Relaxed surfaces of B4Ti4NGe (P-6m2)

Miller indices refer to the conventional cell with roughly a = 3.0 Å, c = 26.1 Å. A slab's termination, or an adsorbate's site, needn't be the most stable one. Unless it was free, the lattice is the bulk crystal's, which may come from another functional.

A (0001) slab (8 B, 2 Ge, 2 N and 8 Ti atoms), relaxed in r2SCAN with the first 12 atoms held:
20
Lattice="3.0089 0 0 -1.5045 2.6058 0 0 0 38.7488" pbc="T T F"
Ti 1.504 0.869 12.648
N 0 1.737 13.88
Ti 0 0 15.113
B 1.504 0.869 16.761
B 0 1.737 16.761
Ti 0 0 18.41
N 0 1.737 19.643
Ti 1.504 0.869 20.875
B 0 0 22.495
B 0 1.737 22.567
Ti 1.504 0.869 24.084
Ge 0 0 26.173
Ge 0 0 7.207
Ti 1.504 0.869 9.447
B 0 0 11.03
B 0 1.737 10.957
Ti 1.504 0.869 28.277
B 0 0 29.845
B 0 1.737 29.832
Ti 1.504 0.869 31.384

A (0001) slab (8 B, 2 Ge, 2 N and 8 Ti atoms), relaxed in r2SCAN with the first 12 atoms held:
20
Lattice="3.0089 0 0 -1.5045 2.6058 0 0 0 38.7558" pbc="T T F"
N 0 1.737 11.792
Ti 0 0 13.024
B 1.504 0.869 14.673
B 0 1.737 14.673
Ti 0 0 16.322
N 0 1.737 17.554
Ti 1.504 0.869 18.787
B 0 0 20.407
B 0 1.737 20.478
Ti 1.504 0.869 21.996
Ge 0 0 24.084
Ti 1.504 0.869 26.18
Ti 1.504 0.869 7.379
B 0 0 8.936
B 0 1.737 8.879
Ti 1.504 0.869 10.573
B 0 0 27.744
B 0 1.737 27.747
Ti 1.504 0.869 29.311
Ge 0 0 31.563

A (10-17) slab (40 B, 10 Ge, 10 N and 40 Ti atoms), relaxed in r2SCAN with the first 31 atoms held:
100
Lattice="3.0089 0 0 1.5045 31.8786 0 0 0 24.9215" pbc="T T F"
Ti 3.009 13.992 10.515
Ti 3.009 5.012 10.604
B 1.504 27.903 10.688
Ti 1.504 18.915 10.772
Ti 1.504 0.889 10.905
Ti 1.504 9.934 10.861
B 3.009 20.656 10.928
B 3.009 11.715 11.044
B 3.009 2.773 11.16
N 3.009 30.763 11.624
B 1.504 26.909 12.113
Ti 3.009 28.758 12.344
Ge 1.504 15.214 12.426
B 3.009 19.721 12.393
B 3.009 1.72 12.544
Ge 1.504 6.228 12.511
B 3.009 10.721 12.469
Ti 1.504 21.547 12.608
N 3.009 23.055 12.601
Ti 1.504 24.563 12.594
Ti 1.504 3.521 12.741
Ti 1.504 12.501 12.652
B 3.009 26.412 12.825
Ti 3.009 17.424 12.909
Ti 3.009 8.443 12.998
Ti 1.504 31.276 13.042
B 1.504 19.165 13.065
B 1.504 10.224 13.181
B 1.504 1.282 13.297
N 1.504 29.272 13.761
B 3.009 25.418 14.25
N 1.504 1.637 7.544
B 1.504 29.882 7.907
Ge 1.504 18.132 8.036
Ge 1.504 9.131 8.112
B 3.009 13.796 8.243
B 3.009 22.805 8.221
Ti 3.009 31.718 8.163
B 3.009 4.853 8.344
Ti 1.504 15.433 8.342
N 3.009 26.023 8.299
Ti 1.504 6.463 8.39
Ti 1.504 27.502 8.442
B 3.009 29.362 8.427
Ti 1.504 24.594 8.47
Ti 3.009 2.271 8.589
B 1.504 22.173 8.621
Ti 3.009 20.437 8.661
Ti 3.009 11.395 8.761
B 1.504 13.194 8.773
B 1.504 4.3 8.941
N 3.009 0.347 9.494
B 3.009 28.4 9.965
Ge 3.009 16.723 10.24
B 1.504 21.205 10.227
Ge 3.009 7.738 10.31
B 1.504 12.217 10.304
Ti 1.504 30.237 10.291
B 1.504 3.224 10.37
Ti 3.009 23.021 10.53
N 1.504 24.535 10.475
Ti 3.009 26.073 10.492
B 1.504 18.225 14.535
Ti 1.504 27.252 14.496
B 1.504 9.196 14.609
B 1.504 0.202 14.688
Ge 3.009 4.654 14.722
Ge 3.009 13.66 14.653
Ti 3.009 20.051 14.718
N 1.504 21.578 14.726
Ti 3.009 23.082 14.671
Ti 3.009 10.975 14.832
Ti 3.009 1.999 14.909
Ti 1.504 15.939 15.043
B 1.504 24.912 14.973
Ti 1.504 6.916 15.117
Ti 3.009 29.745 15.125
B 3.009 17.669 15.224
B 3.009 8.666 15.321
B 1.504 31.625 15.437
N 3.009 27.749 15.929
Ti 3.009 25.711 16.528
B 1.504 23.932 16.562
Ti 1.504 21.522 16.738
B 3.009 16.759 16.793
Ti 1.504 18.63 16.766
B 3.009 7.701 16.88
Ti 1.504 9.466 16.854
Ge 1.504 12.179 16.928
N 3.009 20.092 16.91
Ti 1.504 0.445 16.955
Ge 1.504 3.129 17.04
B 3.009 23.305 16.97
B 1.504 30.584 16.956
Ti 3.009 14.514 17.212
Ti 1.504 28.312 17.213
Ti 3.009 5.444 17.288
B 1.504 16.142 17.317
B 1.504 7.075 17.386
B 3.009 30.07 17.5

A (10-16) slab (40 B, 10 Ge, 10 N and 40 Ti atoms), relaxed in r2SCAN with the first 36 atoms held:
100
Lattice="3.0089 0 0 0 30.4626 0 0 0 26.6253" pbc="T T F"
Ti 0 14.346 11.135
Ge 0 8.077 11.435
B 1.504 3.584 11.784
Ti 1.504 10.322 11.765
B 0 12.111 11.823
B 1.504 27.342 11.823
Ti 0 5.393 11.854
Ti 0 29.203 11.923
Ti 1.504 1.301 12.443
Ti 1.504 25.036 12.468
B 0 3.199 12.566
B 0 20.192 12.607
N 0 23.532 12.58
B 0 26.896 12.568
Ti 1.504 22.028 12.693
Ge 1.504 15.698 12.956
B 0 11.219 13.314
Ti 0 17.937 13.283
B 1.504 19.685 13.316
N 1.504 29.815 13.302
Ti 1.504 13.008 13.372
Ge 1.504 6.74 13.671
B 0 2.246 14.02
Ti 0 8.984 14.001
Ti 1.504 4.056 14.09
B 1.504 10.773 14.059
B 0 26.005 14.059
Ti 1.504 27.865 14.16
Ti 0 23.698 14.704
Ti 0 30.427 14.68
B 1.504 1.862 14.802
B 1.504 18.855 14.844
N 1.504 22.194 14.817
B 1.504 25.559 14.805
Ti 0 20.691 14.93
Ge 0 14.361 15.193
B 1.504 29.949 7.402
Ti 0 1.197 7.665
B 0 29.469 8
N 0 26.164 8.077
Ti 1.504 27.628 8.127
B 0 22.965 8.224
Ti 1.504 24.755 8.349
Ge 1.504 18.302 8.383
B 1.504 22.367 8.662
N 1.504 1.974 8.802
Ti 0 20.648 8.836
B 0 13.995 8.885
Ti 1.504 15.631 8.869
Ge 1.504 9.332 9.083
B 1.504 13.429 9.456
B 0 5.073 9.621
Ti 1.504 6.7 9.587
Ti 0 11.631 9.565
B 0 28.64 9.589
Ti 1.504 0.022 9.755
Ti 0 2.594 10.136
B 1.504 4.557 10.266
B 1.504 21.532 10.343
Ti 0 26.381 10.268
B 1.504 28.204 10.337
N 1.504 24.849 10.355
Ti 0 23.355 10.517
Ge 0 17.071 10.663
B 1.504 12.56 11.048
N 0 0.711 11.088
Ti 1.504 19.312 11.054
B 0 21.041 11.074
Ti 1.504 16.62 15.511
N 0 28.45 15.501
B 1.504 9.86 15.555
Ti 0 11.658 15.646
B 0 18.35 15.575
Ge 0 5.337 15.993
Ti 1.504 7.626 16.223
B 1.504 0.899 16.257
B 0 9.386 16.302
Ti 0 2.702 16.358
B 1.504 24.631 16.395
Ti 0 26.493 16.453
Ti 1.504 22.295 16.841
Ti 1.504 29.086 16.833
B 0 24.075 16.945
B 0 0.5 17.036
Ti 1.504 19.407 17.051
N 0 20.87 17.106
B 0 17.541 17.201
Ge 1.504 12.997 17.639
Ti 0 15.324 17.749
Ti 1.504 10.294 17.772
B 1.504 16.958 17.762
N 1.504 27.133 17.794
B 0 8.537 17.925
Ge 1.504 4.007 18.372
Ti 1.504 1.331 18.491
Ti 0 6.32 18.491
B 1.504 7.95 18.476
B 0 30.068 18.637
Ti 0 27.856 18.928
B 1.504 29.574 19.209

A (10-15) slab (40 B, 10 Ge, 10 N and 40 Ti atoms), relaxed in r2SCAN with the first 41 atoms held:
100
Lattice="3.0089 0 0 1.5045 29.211 0 0 0 27.6487" pbc="T T F"
B 1.504 3.97 11.504
Ge 1.504 16.139 11.746
B 1.504 20.141 11.799
Ti 3.009 18.395 11.9
Ti 1.504 28.362 12.014
B 3.009 26.499 12.057
Ti 1.504 1.745 12.337
B 3.009 3.646 12.314
B 3.009 11.7 12.445
Ti 1.504 13.488 12.366
B 1.504 26.112 12.834
Ti 3.009 24.249 12.876
Ge 1.504 7.261 13.145
N 1.504 22.758 13.104
B 1.504 11.312 13.223
Ti 3.009 9.524 13.302
Ti 3.009 21.268 13.331
N 3.009 29.078 13.342
B 1.504 19.43 13.386
B 3.009 2.807 13.837
Ti 1.504 4.617 13.768
Ge 3.009 14.976 14.078
B 3.009 18.978 14.132
Ti 1.504 17.233 14.232
Ti 3.009 27.2 14.347
B 1.504 25.337 14.389
B 1.504 2.484 14.646
Ti 3.009 0.582 14.669
Ti 3.009 12.326 14.698
B 1.504 10.538 14.777
Ti 1.504 23.086 15.208
B 3.009 24.949 15.166
N 3.009 21.596 15.436
Ge 3.009 6.099 15.477
Ti 1.504 8.362 15.634
B 3.009 10.15 15.555
B 3.009 18.268 15.718
Ti 1.504 20.105 15.664
N 1.504 27.916 15.674
Ti 3.009 3.455 16.1
B 1.504 1.645 16.169
B 3.009 28.753 7.45
Ti 3.009 1.27 7.58
B 1.504 28.321 8.082
N 1.504 25.031 8.415
Ti 3.009 26.495 8.35
N 1.504 2.128 8.652
B 1.504 21.851 8.81
Ti 3.009 23.647 8.796
B 3.009 5.272 9.245
Ti 1.504 6.853 9.165
Ge 3.009 17.224 9.314
B 3.009 21.289 9.294
Ti 1.504 19.586 9.593
B 1.504 27.619 9.731
Ti 1.504 0.262 9.756
Ti 3.009 2.851 9.938
B 1.504 4.799 9.94
Ti 3.009 14.618 10.026
B 1.504 12.981 10.159
B 3.009 27.241 10.509
Ge 3.009 8.519 10.601
Ti 1.504 25.419 10.581
B 3.009 12.468 10.782
N 3.009 23.896 10.786
N 3.009 1.051 11.034
Ti 1.504 10.711 10.999
B 3.009 20.577 11.03
Ti 1.504 22.415 11.064
Ti 3.009 5.795 11.455
Ge 1.504 13.78 16.496
B 1.504 17.819 16.486
Ti 3.009 16.083 16.559
Ti 1.504 26.003 16.736
B 3.009 24.145 16.821
Ti 3.009 28.624 16.923
B 3.009 1.326 16.999
B 3.009 9.363 17.114
Ti 1.504 11.152 17.068
Ti 3.009 21.853 17.446
B 1.504 23.637 17.414
N 1.504 20.453 17.818
Ge 1.504 4.916 17.852
B 1.504 8.957 17.895
Ti 3.009 18.991 17.876
Ti 3.009 7.204 17.955
N 3.009 26.74 18.022
B 1.504 17.147 18.17
Ti 1.504 2.24 18.483
B 3.009 0.478 18.602
B 3.009 16.618 18.78
Ti 1.504 14.994 18.914
Ge 3.009 12.66 18.952
Ti 1.504 27.539 19.107
B 1.504 0.047 19.247
Ti 3.009 9.981 19.288
B 1.504 8.26 19.584
Ge 3.009 3.86 20.078
B 3.009 7.72 20.177
Ti 1.504 6.096 20.295
